Relaxed structures from a DFT study of C on O's site in SiO2 (P3221)

They can include metastable forms and reference structures, such as a clean host or a free molecule. Learned potentials proposed many of the starting structures, and made any amorphous part.

A periodic cell (CO95Si48, net moment 2 μB), relaxed in r2SCAN:
144
Lattice="-12.2978 4.2601 0 -2.4596 -12.7802 0 7.3787 4.2601 10.8319" pbc="T T T"
Si -8.552 -6.26 0.028
Si -10.996 -2.015 0.003
Si -6.087 -1.989 0.02
Si -1.138 -1.994 0.01
O -4.589 -10.267 0.605
O -11.976 -5.963 0.606
O -7.073 -6.043 0.632
O -2.16 -6.017 0.643
O -9.533 -1.788 0.638
O -4.62 -1.75 0.642
O -7.058 2.482 0.636
O -11.985 2.509 0.672
O -2.133 -10.977 1.158
O -4.615 -6.785 1.152
O -9.533 -6.692 1.234
O -11.999 -2.501 1.173
O -7.076 -2.515 1.188
O -2.155 -2.494 1.161
O -9.522 1.753 1.157
O -4.574 1.756 1.154
Si -3.604 -10.766 1.787
Si -11.021 -6.474 1.805
Si -6.072 -6.542 1.799
Si -1.161 -6.515 1.812
Si -8.542 -2.275 1.817
Si -3.615 -2.255 1.8
Si -10.971 1.99 1.821
Si -6.039 1.97 1.784
O -11.575 -7.87 2.384
O -6.597 -7.922 2.447
O -4.135 -3.641 2.439
O -6.512 0.543 2.373
O -11.497 0.601 2.448
O -1.672 0.627 2.421
O -1.681 -7.898 2.456
O -9.077 -3.643 2.481
O -3.558 -9.657 2.961
O -10.991 -5.379 2.992
O -5.997 -5.418 2.959
O -1.095 -5.392 2.974
O 1.418 -1.176 3.009
O -8.468 -1.132 2.957
O -3.548 -1.134 2.962
O -5.983 3.072 2.969
Si -7.476 -0.007 3.547
Si -7.526 -8.545 3.615
Si -2.614 -8.526 3.617
Si -10.024 -4.261 3.639
Si -5.068 -4.267 3.599
Si -0.151 -4.252 3.614
Si -2.611 0.017 3.589
Si -9.958 4.267 3.601
O -8.335 1.232 4.105
O -8.471 -7.402 4.249
O -6.013 -3.127 4.239
O -1.071 -3.086 4.239
O -3.545 1.164 4.232
O -3.549 -7.384 4.265
O -10.951 -3.114 4.288
O 1.386 1.112 4.285
O -8.911 3.713 4.703
O -1.681 -9.161 4.773
O -9.096 -4.91 4.792
O -4.13 -4.875 4.766
O 0.764 -4.868 4.794
O -6.592 -0.619 4.752
O -1.69 -0.595 4.765
O -4.127 3.645 4.792
Si -8.354 2.317 5.307
Si -8.553 -6.293 5.422
Si -3.616 -6.257 5.42
Si 1.285 -6.248 5.443
Si -6.081 -2.004 5.399
Si -1.175 -1.978 5.411
Si 1.314 2.248 5.432
Si -3.574 2.264 5.416
O -6.883 2.546 5.942
O -2.099 2.502 6.022
O -7.097 -6.03 6.065
O -2.159 -6.024 6.069
O -4.63 -1.757 6.051
O -9.546 -1.745 6.066
O 0.251 -1.703 6.106
O 2.774 2.507 6.066
O -4.624 -6.744 6.584
O 0.297 -6.735 6.626
O -7.085 -2.502 6.562
O -2.183 -2.511 6.555
C 2.822 -2.519 6.588
O -4.516 1.748 6.628
O 0.329 1.753 6.614
O -7.085 5.965 6.589
Si -6.084 -6.517 7.226
Si -1.179 -6.542 7.246
Si -8.536 -2.26 7.216
Si -3.632 -2.269 7.212
Si -6.005 2.011 7.194
Si -1.144 1.988 7.223
Si 3.756 1.97 7.232
Si 1.197 -2.257 7.3
O -1.693 -7.95 7.845
O -4.151 -3.656 7.849
O -6.61 0.643 7.803
O -1.695 0.607 7.846
O -9.052 -3.648 7.852
O 0.605 -3.638 7.881
O 3.187 0.594 7.86
O -4.123 4.872 7.867
O -6.023 -5.403 8.397
O 3.84 -5.395 8.374
O -3.557 -1.159 8.384
O -5.994 3.116 8.375
O -1.108 3.094 8.402
O 3.855 3.083 8.401
O -1.165 -5.468 8.455
O 1.277 -1.144 8.479
Si 2.323 -8.533 9.023
Si -5.074 -4.262 9.029
Si -7.52 0.024 8.991
Si -2.619 -0.012 9.02
Si -0.169 4.245 9.029
Si -5.059 4.257 9.03
Si -0.248 -4.296 9.076
Si 2.265 -0.002 9.05
O 3.842 -3.095 9.641
O -1.094 5.41 9.65
O 1.384 -7.383 9.651
O -5.999 -3.105 9.667
O -3.559 1.125 9.672
O 1.352 1.164 9.68
O -5.987 5.405 9.679
O -1.186 -3.177 9.753
O -6.576 -0.588 10.15
O -4.131 -4.875 10.19
O 0.77 -4.883 10.185
O -1.671 -0.627 10.176
O 3.224 -0.61 10.203
O -4.13 3.632 10.194
O 5.727 3.649 10.191
O 0.756 3.651 10.213
Si 1.326 -6.26 10.811
Si -6.06 -1.966 10.811
Si 3.761 -1.997 10.826
Si -1.144 6.519 10.825

A periodic cell (CO95Si48, charge -1, net moment 1 μB), relaxed in r2SCAN:
144
Lattice="-12.2978 4.2601 0 -2.4596 -12.7802 0 7.3787 4.2601 10.8319" pbc="T T T"
Si -8.549 -6.261 0.031
Si -3.607 -6.25 0.014
Si -10.995 -2.007 0.002
Si -6.088 -2.017 0.009
Si -1.138 -1.993 0.014
O -4.61 -10.26 0.621
O -11.986 -5.984 0.618
O -7.071 -6.038 0.637
O -9.537 -1.761 0.645
O -4.629 -1.764 0.647
O -7.073 2.485 0.639
O -2.156 -5.975 0.672
O -11.991 2.513 0.684
O -2.149 -10.981 1.145
O -9.535 1.743 1.141
O -4.597 1.756 1.124
O -9.532 -6.673 1.243
O -4.604 -6.749 1.189
O -11.996 -2.492 1.174
O -7.088 -2.52 1.178
O -2.159 -2.499 1.159
Si -3.611 -10.764 1.786
Si -11.024 -6.483 1.817
Si -6.072 -6.524 1.81
Si -1.155 -6.504 1.822
Si -8.544 -2.258 1.822
Si -3.616 -2.258 1.804
Si -10.97 1.995 1.831
Si -6.05 1.974 1.784
O -11.55 -7.879 2.41
O -4.13 -3.644 2.447
O -6.53 0.561 2.393
O -1.676 0.632 2.43
O -6.589 -7.906 2.458
O -1.676 -7.894 2.453
O -9.093 -3.626 2.478
O -11.502 0.604 2.452
O -5.971 3.089 2.949
O -3.552 -9.654 2.96
O -11 -5.372 2.993
O -6.017 -5.396 2.97
O -1.077 -5.401 3
O 1.431 -1.169 3.007
O -8.459 -1.127 2.967
O -3.542 -1.135 2.961
Si -7.524 -8.541 3.617
Si -2.604 -8.528 3.615
Si -10.032 -4.254 3.637
Si -5.071 -4.258 3.608
Si -0.14 -4.247 3.631
Si -7.503 0.027 3.578
Si -2.603 0.01 3.604
Si -9.921 4.243 3.639
O -8.379 1.239 4.129
O -6.001 -3.108 4.244
O -3.545 1.151 4.247
O -8.466 -7.396 4.252
O -3.534 -7.385 4.27
O -10.962 -3.115 4.296
O -1.074 -3.094 4.252
O 1.407 1.11 4.283
O -8.897 3.692 4.738
O -1.67 -9.166 4.767
O -9.092 -4.906 4.78
O -4.135 -4.88 4.769
O 0.785 -4.868 4.799
O -6.59 -0.605 4.757
O -1.673 -0.604 4.768
O -4.113 3.645 4.781
Si -8.552 -6.285 5.419
Si -3.612 -6.258 5.423
Si -6.075 -1.982 5.404
Si -1.129 -1.978 5.431
Si 1.326 2.241 5.427
Si -8.439 2.258 5.431
Si -3.581 2.264 5.422
Si 1.294 -6.246 5.454
O -6.875 2.538 5.907
O -2.096 2.501 6.013
O -7.091 -6.022 6.056
O -2.161 -6.017 6.08
O -9.534 -1.784 6.068
O -4.618 -1.744 6.05
O 0.301 -1.719 6.083
O 2.778 2.516 6.074
O -4.624 -6.751 6.581
O 0.295 -6.727 6.632
O -7.069 -2.502 6.564
O -2.17 -2.498 6.56
O -4.515 1.776 6.643
O 0.332 1.757 6.608
O -7.077 5.987 6.595
C 2.97 -2.699 6.765
Si -6.085 -6.515 7.22
Si -8.519 -2.261 7.226
Si -3.618 -2.26 7.209
Si 1.334 -2.308 7.237
Si -6.034 2.015 7.175
Si -1.142 1.985 7.213
Si 3.76 1.973 7.239
Si -1.177 -6.534 7.257
O -1.691 -7.951 7.84
O -4.147 -3.648 7.841
O 0.53 -3.617 7.827
O -6.527 0.631 7.847
O -1.696 0.609 7.842
O -9.028 -3.664 7.853
O 3.202 0.606 7.872
O -4.129 4.878 7.863
O -6.018 -5.398 8.386
O 3.869 -5.435 8.409
O -3.55 -1.159 8.391
O 1.292 -1.168 8.44
O -6.019 3.134 8.359
O -1.108 3.093 8.393
O 3.858 3.094 8.404
O -1.171 -5.477 8.477
Si 2.333 -8.527 9.021
Si -5.069 -4.257 9.02
Si -0.246 -4.274 9.048
Si -7.524 0.038 8.971
Si -2.609 -0.012 9.021
Si 2.265 -0.04 9.028
Si -0.162 4.236 9.023
Si -5.075 4.255 9.017
O 1.398 -7.37 9.639
O -5.996 -3.113 9.668
O 3.865 -3.129 9.722
O -3.541 1.124 9.683
O 1.355 1.13 9.68
O -5.982 5.414 9.677
O -1.087 5.396 9.651
O -1.197 -3.191 9.777
O -6.569 -0.592 10.139
O -4.129 -4.885 10.175
O 0.78 -4.867 10.158
O -1.659 -0.627 10.174
O 3.231 -0.618 10.197
O -4.139 3.628 10.178
O 0.765 3.627 10.197
O 5.723 3.653 10.201
Si 1.317 -6.243 10.796
Si -6.068 -1.962 10.803
Si -1.149 6.512 10.82

A periodic cell (CO95Si48, charge -2), relaxed in r2SCAN:
144
Lattice="-12.2978 4.2601 0 -2.4596 -12.7802 0 7.3787 4.2601 10.8319" pbc="T T T"
Si -6.112 -1.986 0.02
Si -8.555 -6.282 0.062
O -2.191 -6.057 0.532
O -4.609 -10.291 0.639
O -11.904 -6.222 0.621
O -7.055 -6.046 0.616
O -9.564 -1.734 0.636
O -12.007 2.521 0.639
O -7.087 2.53 0.619
O -4.657 -1.727 0.669
O -2.178 -2.479 1.118
O -4.617 1.743 1.118
O -9.546 1.782 1.122
O -2.103 -11.078 1.152
O -4.598 -6.765 1.183
O -12.002 -2.491 1.152
O -7.12 -2.5 1.178
O -9.451 -6.757 1.315
Si -1.204 -6.544 1.708
Si -3.548 -10.787 1.759
Si -10.977 -6.61 1.843
Si -6.06 -6.529 1.797
Si -8.583 -2.24 1.815
Si -3.62 -2.245 1.794
Si -10.993 2.015 1.793
Si -6.071 1.995 1.762
O -4.138 -3.635 2.422
O -11.507 0.616 2.405
O -6.578 0.587 2.362
O -1.652 0.618 2.422
O -11.423 -7.993 2.549
O -6.585 -7.899 2.464
O -1.687 -7.853 2.501
O -9.135 -3.61 2.468
O -1.152 -5.351 2.827
O -3.531 -9.675 2.949
O -5.971 3.098 2.936
O -10.979 -5.455 2.982
O -6.014 -5.392 2.953
O -3.507 -1.151 2.975
O 1.372 -1.151 2.973
O -8.488 -1.108 2.959
Si -0.184 -4.277 3.531
Si -7.513 -8.548 3.617
Si -2.621 -8.528 3.613
Si -10.06 -4.299 3.607
Si -5.065 -4.254 3.589
Si -7.524 0.044 3.564
Si -2.551 -0.007 3.6
Si -9.973 4.212 3.673
O -8.391 1.253 4.138
O -5.99 -3.109 4.241
O -1.08 -3.124 4.216
O 1.381 1.137 4.25
O -8.445 -7.413 4.281
O -3.581 -7.416 4.297
O -11.066 -3.22 4.254
O -3.503 1.114 4.263
O 0.724 -4.955 4.682
O -9.087 -4.909 4.75
O -4.11 -4.879 4.733
O -6.577 -0.596 4.714
O -1.688 -9.149 4.782
O -1.601 -0.623 4.753
O -4.092 3.614 4.762
O -9.133 3.601 4.891
Si -8.544 -6.272 5.418
Si -3.61 -6.252 5.414
Si 1.259 -6.307 5.364
Si -6.062 -1.966 5.39
Si -1.08 -2.014 5.401
Si -3.568 2.237 5.421
Si 1.321 2.254 5.41
Si -8.458 2.227 5.48
O -6.877 2.599 5.814
O -9.527 -1.893 5.876
O -2.144 -6.026 6.05
O 0.387 -1.812 6.016
O -4.594 -1.739 6.019
O -2.099 2.473 6.048
O 2.784 2.514 6.04
O -7.088 -5.99 6.057
O -7.073 -2.455 6.543
O -2.131 -2.492 6.541
O -4.614 -6.675 6.602
O 0.313 -6.714 6.615
O -4.539 1.755 6.615
O 0.349 1.765 6.609
O -7.076 6.011 6.593
C 3.026 -2.715 6.873
Si -8.556 -2.21 7.138
Si -6.054 2.073 7.107
Si -1.16 -6.517 7.239
Si -6.076 -6.434 7.239
Si -3.59 -2.244 7.186
Si -1.117 1.987 7.237
Si 3.758 2.008 7.229
Si 1.369 -2.297 7.256
O -6.741 0.764 7.727
O -1.672 -7.923 7.85
O -9.022 -3.587 7.848
O -4.125 -3.618 7.838
O 0.588 -3.586 7.904
O -1.614 0.609 7.901
O 3.197 0.665 7.9
O -4.087 4.952 7.891
Si 3.951 -3.637 8.09
O 3.669 -5.259 8.174
O -3.505 -1.127 8.343
O -6.001 3.216 8.26
O -1.151 -5.445 8.444
O -6.042 -5.296 8.377
O 1.228 -1.082 8.38
O -1.092 3.128 8.386
O 3.852 3.165 8.355
Si 2.331 -8.47 8.995
Si -5.104 -4.138 9.03
Si -2.59 -0.009 9.038
Si 2.237 -0.008 9.022
Si -5.072 4.296 8.99
Si -0.161 4.277 9.025
Si -0.243 -4.262 9.078
O 1.379 -7.337 9.628
O 3.596 -3.13 9.601
O -6.009 -2.971 9.62
O -3.508 1.162 9.643
O -6.005 5.441 9.641
O -1.088 5.447 9.632
O 1.336 1.171 9.684
O -1.218 -3.184 9.776
O 0.751 -4.86 10.209
O -4.168 -4.832 10.169
O -1.709 -0.647 10.237
O 3.171 -0.619 10.195
O -4.173 3.638 10.16
O 0.746 3.665 10.214
O 5.704 3.679 10.17
O -6.469 -0.381 10.479
Si 1.323 -6.239 10.816
Si 3.711 -2.049 10.757
Si -6.057 -1.817 10.831
Si -3.64 2.26 10.81
Si 6.221 2.294 10.808
Si -1.17 6.572 10.798
